Relaxed point defects in CaTi3O7 (Pnma)

Each is one defect in a periodic cell, named by the atoms that it adds and removes. Nearby atoms may have rearranged, and its site needn't be the most stable one. Unless it was free, the lattice is the bulk crystal's, which may come from another functional.

Ru in place of one Ca atom (Ca7O56RuTi24), loosely relaxed in HSE06:
88
Lattice="0 0 -10.7504 10.282 0 -5.3752 0 -10.5528 -5.3752" pbc="T T T"
O 9.906 -9.403 -20.183
Ti 8.448 -10.217 -19.987
O 7.542 -9.278 -18.553
Ti 8.161 -7.916 -17.22
O 9.811 -7.917 -17.052
O 2.254 -9.28 -16.363
O 7.477 -9.293 -15.98
O 7.478 -6.538 -15.981
O 7.913 -3.987 -15.861
Ti 3.171 -10.303 -14.947
O 4.754 -9.802 -14.912
O 4.751 -6.031 -14.91
Ti 3.168 -5.531 -14.947
O 9.952 -9.869 -14.686
O 9.953 -5.965 -14.685
Ti 8.366 -10.345 -14.593
Ti 8.367 -5.488 -14.593
Ca 5.922 -7.916 -14.45
Ti 7.32 -2.596 -14.548
O 5.655 -2.594 -14.448
O 2.759 -4.012 -13.696
O 2.355 -9.306 -13.522
O 2.348 -6.535 -13.526
O 7.957 -3.989 -13.298
O 8.017 -1.235 -13.308
O 7.553 -9.282 -13.154
O 7.552 -6.55 -13.156
O 4.663 -7.916 -12.41
Ca 4.356 -2.631 -12.418
Ti 2.996 -7.919 -12.307
Ti 1.918 -5.062 -12.268
O 0.32 -4.601 -12.244
O 5.508 -4.537 -11.984
O 5.512 -0.729 -12.017
Ti 7.086 -5.043 -11.898
Ti 7.092 -0.234 -11.92
Ti 8.173 -7.915 -11.845
O 9.877 -7.917 -11.77
Ca 9.492 -2.611 -11.788
O 2.373 -9.288 -10.982
O 2.374 -6.547 -10.986
O 2.799 -3.997 -10.88
O 2.789 -1.254 -10.885
O 7.453 -9.265 -10.605
O 7.453 -6.567 -10.606
O 7.969 -4.058 -10.476
O 7.915 -1.291 -10.487
Ca 0.783 -7.917 -9.7
O 0.462 -2.616 -9.731
Ti 3.205 -10.335 -9.573
Ti 3.204 -5.498 -9.574
Ti 2.128 -2.63 -9.632
O 4.784 -9.839 -9.467
O 4.783 -5.996 -9.47
O 9.909 -6.413 -9.439
Ti 8.445 -5.61 -9.237
Ti 7.319 -2.68 -9.173
Ca 5.909 -7.917 -9.054
O 5.655 -2.682 -9.071
O 2.729 -4 -8.316
O 2.76 -1.272 -8.321
O 2.301 -9.29 -8.182
O 2.302 -6.544 -8.184
O 8.017 -4.041 -7.934
O 7.957 -1.29 -7.922
O 7.543 -6.555 -7.803
O 4.597 -7.917 -7.015
Ca 4.358 -2.649 -7.041
Ti 2.931 -7.917 -6.933
Ti 1.875 -5.045 -6.896
O 0.324 -0.681 -6.873
Ti 1.924 -0.22 -6.89
O 0.293 -4.556 -6.794
O 5.513 -4.553 -6.642
O 5.51 -0.744 -6.605
Ti 7.094 -5.046 -6.545
Ti 7.088 -0.236 -6.521
Ca 9.493 -2.668 -6.412
O 2.256 -6.551 -5.616
O 2.788 -4.027 -5.51
O 2.801 -1.285 -5.5
O 7.974 -1.22 -5.099
Ru 0.776 -7.91 -4.78
O 0.46 -2.665 -4.355
Ti 2.126 -2.653 -4.255
O 2.725 -1.28 -2.939
Ti 1.874 -0.234 -1.518
O 0.292 -0.72 -1.413

Ru in place of one Ca atom (Ca7O56RuTi24, charge -1, atomic moments summing to 1 μB), relaxed in HSE06:
88
Lattice="0 0 -10.7504 10.282 0 -5.3752 0 -10.5528 -5.3752" pbc="T T T"
O 10.059 -9.869 -20.155
Ti 8.38 -10.224 -19.999
O 7.489 -9.279 -18.53
Ti 8.137 -7.914 -17.261
O 9.812 -7.914 -17.294
O 2.463 -9.326 -16.434
O 7.496 -9.283 -15.976
O 7.496 -6.546 -15.977
O 7.914 -3.994 -15.861
Ti 3.212 -10.298 -14.97
Ti 3.214 -5.531 -14.97
O 4.812 -9.834 -14.867
O 4.814 -5.993 -14.866
O 9.95 -9.824 -14.714
O 9.95 -6.003 -14.713
Ti 8.373 -10.327 -14.585
Ti 8.372 -5.502 -14.585
Ti 7.31 -2.601 -14.557
O 5.647 -2.601 -14.454
Ca 5.945 -7.915 -14.426
O 2.75 -3.988 -13.708
O 2.41 -9.319 -13.527
O 2.411 -6.51 -13.528
O 7.962 -3.979 -13.305
O 7.984 -1.219 -13.323
O 7.585 -9.282 -13.131
O 7.583 -6.547 -13.132
O 4.69 -7.916 -12.403
Ca 4.327 -2.622 -12.426
Ti 3.015 -7.915 -12.347
Ti 1.932 -5.051 -12.282
O 0.336 -4.577 -12.203
O 5.471 -4.524 -12.025
O 5.503 -0.742 -11.995
Ti 7.05 -5.028 -11.919
Ti 7.081 -0.236 -11.909
Ca 9.511 -2.636 -11.787
Ti 8.125 -7.914 -11.708
O 9.871 -7.911 -11.6
O 2.365 -9.277 -11.006
O 2.367 -6.552 -11.007
O 2.804 -4.006 -10.886
O 2.798 -1.291 -10.894
O 7.325 -9.317 -10.622
O 7.324 -6.512 -10.623
O 7.931 -4.046 -10.491
O 7.918 -1.282 -10.486
Ca 0.813 -7.914 -9.767
Ru 9.943 -7.913 -9.657
O 0.454 -2.645 -9.735
Ti 3.185 -10.32 -9.583
Ti 3.186 -5.508 -9.583
Ti 2.124 -2.632 -9.641
O 4.771 -9.843 -9.472
O 4.771 -5.986 -9.47
O 10.059 -5.959 -9.4
Ti 8.38 -5.606 -9.249
Ti 7.311 -2.675 -9.182
Ca 5.877 -7.915 -9.059
O 5.648 -2.673 -9.079
O 2.743 -4.007 -8.328
O 2.747 -1.287 -8.333
O 2.285 -9.277 -8.212
O 2.284 -6.552 -8.212
O 7.984 -4.057 -7.948
O 7.962 -1.297 -7.93
O 7.486 -6.55 -7.78
O 4.646 -7.916 -7.052
Ca 4.326 -2.653 -7.051
Ti 2.977 -7.915 -6.913
Ti 1.913 -5.059 -6.901
Ti 1.931 -0.225 -6.907
O 0.32 -4.577 -6.804
O 0.334 -0.698 -6.829
O 5.501 -4.535 -6.622
O 5.472 -0.752 -6.649
Ti 7.079 -5.041 -6.534
Ti 7.051 -0.248 -6.544
Ca 9.511 -2.64 -6.41
O 2.467 -6.502 -5.685
O 2.797 -3.984 -5.519
O 2.804 -1.27 -5.511
O 7.932 -1.231 -5.116
O 0.455 -2.632 -4.362
Ti 2.124 -2.644 -4.266
O 2.742 -1.269 -2.952
Ti 1.912 -0.217 -1.525
O 0.32 -0.7 -1.43

Ru in place of one Ca atom (Ca7O56RuTi24, charge -2), relaxed in HSE06:
88
Lattice="0 0 -10.7504 10.282 0 -5.3752 0 -10.5528 -5.3752" pbc="T T T"
O 10.064 -9.939 -20.229
Ti 8.407 -10.202 -19.999
O 7.461 -9.284 -18.497
Ti 8.14 -7.915 -17.276
O 9.825 -7.915 -17.288
O 2.47 -9.329 -16.442
O 7.498 -9.279 -15.966
O 7.499 -6.55 -15.968
O 7.912 -3.998 -15.85
Ti 3.207 -10.294 -14.974
Ti 3.209 -5.534 -14.973
O 4.801 -9.818 -14.865
O 4.804 -6.009 -14.864
O 9.958 -9.83 -14.714
O 9.957 -5.999 -14.711
Ti 8.375 -10.326 -14.578
Ti 8.372 -5.503 -14.578
Ti 7.311 -2.596 -14.551
O 5.641 -2.601 -14.451
Ca 5.98 -7.915 -14.404
O 2.747 -3.988 -13.71
O 2.399 -9.32 -13.532
O 2.401 -6.51 -13.532
O 7.97 -3.979 -13.304
O 7.976 -1.233 -13.305
O 7.592 -9.291 -13.136
O 7.587 -6.538 -13.137
Ti 2.999 -7.914 -12.352
O 4.671 -7.917 -12.41
Ca 4.341 -2.628 -12.429
Ti 1.928 -5.047 -12.285
O 0.337 -4.565 -12.186
O 5.466 -4.533 -12.029
O 5.492 -0.742 -11.987
Ti 7.052 -5.033 -11.912
Ti 7.076 -0.236 -11.904
Ca 9.481 -2.636 -11.783
Ti 8.179 -7.914 -11.672
O 9.892 -7.902 -11.565
O 2.355 -9.277 -11.012
O 2.357 -6.551 -11.012
O 2.81 -4.01 -10.891
O 2.801 -1.293 -10.896
O 7.313 -9.33 -10.631
O 7.312 -6.501 -10.634
O 7.918 -4.026 -10.495
O 7.918 -1.278 -10.476
Ca 0.79 -7.914 -9.774
O 0.465 -2.658 -9.741
Ti 3.182 -10.313 -9.589
Ru 9.927 -7.91 -9.552
Ti 3.183 -5.517 -9.588
Ti 2.132 -2.636 -9.645
O 4.762 -9.823 -9.476
O 4.763 -6.007 -9.474
O 10.069 -5.885 -9.443
Ti 8.405 -5.629 -9.248
Ti 7.313 -2.681 -9.176
Ca 5.924 -7.916 -9.072
O 5.643 -2.674 -9.078
O 2.758 -4.01 -8.333
O 2.747 -1.288 -8.336
O 2.275 -9.279 -8.219
O 2.275 -6.551 -8.219
O 7.974 -4.044 -7.928
O 7.969 -1.297 -7.929
O 7.457 -6.545 -7.747
O 4.632 -7.917 -7.073
Ca 4.341 -2.648 -7.056
Ti 2.967 -7.915 -6.923
Ti 1.918 -5.054 -6.907
Ti 1.927 -0.228 -6.91
O 0.337 -4.54 -6.832
O 0.334 -0.706 -6.822
O 5.466 -0.743 -6.654
O 5.489 -4.535 -6.614
Ti 7.073 -5.04 -6.529
Ti 7.053 -0.243 -6.537
Ca 9.479 -2.64 -6.405
O 2.474 -6.5 -5.691
O 2.801 -3.983 -5.521
O 2.809 -1.266 -5.516
O 7.917 -1.251 -5.121
O 0.466 -2.617 -4.37
Ti 2.133 -2.641 -4.27
O 2.759 -1.266 -2.958
O 0.337 -0.74 -1.464
Ti 1.917 -0.224 -1.533
